Relaxed structures: Sr2PdGa3

In Sr2PdGa3, a fraction x of the Ga atoms was replaced by Al. Every composition used one cell of 6 atoms with 3 of these sites, and the atoms and the lattice relaxed.

Sr2PdGa3 (P-6m2), relaxed in PBEsol (our DFT code):
{"group": "P-6m2", "cell": {"a": 4.313, "c": 9.096}, "sites": [["Ga", "1b", 0, 0, 0.5], ["Ga", "1c", "1/3", "2/3", 0], ["Ga", "1d", "1/3", "2/3", 0.5], ["Pd", "1a", 0, 0, 0], ["Sr", "2i", "2/3", "1/3", 0.2424]]}

Sr2PdGa3 (P-6m2), relaxed in vdW-DF3-opt1 (Quantum ESPRESSO):
{"group": "P-6m2", "cell": {"a": 4.332, "c": 8.973}, "sites": [["Ga", "1b", 0, 0, 0.5], ["Ga", "1c", "1/3", "2/3", 0], ["Ga", "1d", "1/3", "2/3", 0.5], ["Pd", "1a", 0, 0, 0], ["Sr", "2i", "2/3", "1/3", 0.2424]]}

Sr2PdGa3 (P-6m2), relaxed in vdW-DF2 (VASP):
{"group": "P-6m2", "cell": {"a": 4.548, "c": 9.268}, "sites": [["Ga", "1b", 0, 0, 0.5], ["Ga", "1c", "1/3", "2/3", 0], ["Ga", "1d", "1/3", "2/3", 0.5], ["Pd", "1a", 0, 0, 0], ["Sr", "2i", "2/3", "1/3", 0.2385]]}

Sr2PdGa3 (P-6m2), relaxed in HSE06 (our DFT code):
{"group": "P-6m2", "cell": {"a": 4.411, "c": 9.01}, "sites": [["Ga", "1b", 0, 0, 0.5], ["Ga", "1c", "1/3", "2/3", 0], ["Ga", "1d", "1/3", "2/3", 0.5], ["Pd", "1a", 0, 0, 0], ["Sr", "2i", "2/3", "1/3", 0.2411]]}

Sr2PdAlGa2 (P-6m2), relaxed in PBEsol (our DFT code):
{"group": "P-6m2", "cell": {"a": 4.361, "c": 9.011}, "sites": [["Al", "1b", 0, 0, 0.5], ["Ga", "1c", "1/3", "2/3", 0], ["Ga", "1d", "1/3", "2/3", 0.5], ["Pd", "1a", 0, 0, 0], ["Sr", "2i", "2/3", "1/3", 0.2398]]}

Sr2PdAlGa2 (P-6m2), relaxed in vdW-DF3-opt1 (Quantum ESPRESSO):
{"group": "P-6m2", "cell": {"a": 4.379, "c": 8.896}, "sites": [["Al", "1b", 0, 0, 0.5], ["Ga", "1c", "1/3", "2/3", 0], ["Ga", "1d", "1/3", "2/3", 0.5], ["Pd", "1a", 0, 0, 0], ["Sr", "2i", "2/3", "1/3", 0.2395]]}

Sr2PdAlGa2 (P-6m2), relaxed in vdW-DF2 (VASP):
{"group": "P-6m2", "cell": {"a": 4.528, "c": 9.343}, "sites": [["Al", "1b", 0, 0, 0.5], ["Ga", "1c", "1/3", "2/3", 0], ["Ga", "1d", "1/3", "2/3", 0.5], ["Pd", "1a", 0, 0, 0], ["Sr", "2i", "2/3", "1/3", 0.239]]}

Sr2PdAlGa2 (P-6m2), relaxed in r2SCAN (VASP):
{"group": "P-6m2", "cell": {"a": 4.353, "c": 9.409}, "sites": [["Al", "1b", 0, 0, 0.5], ["Ga", "1c", "1/3", "2/3", 0], ["Ga", "1d", "1/3", "2/3", 0.5], ["Pd", "1a", 0, 0, 0], ["Sr", "2i", "2/3", "1/3", 0.2406]]}

Sr2PdAlGa2 (P-6m2), relaxed in HSE06 (our DFT code):
{"group": "P-6m2", "cell": {"a": 4.44, "c": 9.009}, "sites": [["Al", "1b", 0, 0, 0.5], ["Ga", "1c", "1/3", "2/3", 0], ["Ga", "1d", "1/3", "2/3", 0.5], ["Pd", "1a", 0, 0, 0], ["Sr", "2i", "2/3", "1/3", 0.2396]]}

Sr2PdAl2Ga (P-6m2), relaxed in vdW-DF2 (VASP):
{"group": "P-6m2", "cell": {"a": 4.442, "c": 9.777}, "sites": [["Al", "1d", "1/3", "2/3", 0.5], ["Al", "1e", "2/3", "1/3", 0], ["Ga", "1f", "2/3", "1/3", 0.5], ["Pd", "1c", "1/3", "2/3", 0], ["Sr", "2g", 0, 0, 0.2446]]}

Sr2PdAl2Ga (P-6m2), relaxed in HSE06 (our DFT code):
{"group": "P-6m2", "cell": {"a": 4.417, "c": 9.174}, "sites": [["Al", "1d", "1/3", "2/3", 0.5], ["Al", "1e", "2/3", "1/3", 0], ["Ga", "1f", "2/3", "1/3", 0.5], ["Pd", "1c", "1/3", "2/3", 0], ["Sr", "2g", 0, 0, 0.2437]]}

Sr2PdAl3 (P-6m2), relaxed in vdW-DF3-opt1 (Quantum ESPRESSO):
{"group": "P-6m2", "cell": {"a": 4.422, "c": 9.081}, "sites": [["Al", "1b", 0, 0, 0.5], ["Al", "1c", "1/3", "2/3", 0], ["Al", "1d", "1/3", "2/3", 0.5], ["Pd", "1a", 0, 0, 0], ["Sr", "2i", "2/3", "1/3", 0.2418]]}

Sr2PdAl3 (P-6m2), relaxed in vdW-DF2 (VASP):
{"group": "P-6m2", "cell": {"a": 4.491, "c": 9.668}, "sites": [["Al", "1b", 0, 0, 0.5], ["Al", "1c", "1/3", "2/3", 0], ["Al", "1d", "1/3", "2/3", 0.5], ["Pd", "1a", 0, 0, 0], ["Sr", "2i", "2/3", "1/3", 0.2439]]}

Sr2PdAl3 (P-6m2), relaxed in r2SCAN (VASP):
{"group": "P-6m2", "cell": {"a": 4.407, "c": 9.556}, "sites": [["Al", "1b", 0, 0, 0.5], ["Al", "1c", "1/3", "2/3", 0], ["Al", "1d", "1/3", "2/3", 0.5], ["Pd", "1a", 0, 0, 0], ["Sr", "2i", "2/3", "1/3", 0.2431]]}

Sr2PdAl3 (P-6m2), relaxed in HSE06 (our DFT code):
{"group": "P-6m2", "cell": {"a": 4.481, "c": 9.105}, "sites": [["Al", "1b", 0, 0, 0.5], ["Al", "1c", "1/3", "2/3", 0], ["Al", "1d", "1/3", "2/3", 0.5], ["Pd", "1a", 0, 0, 0], ["Sr", "2i", "2/3", "1/3", 0.2413]]}
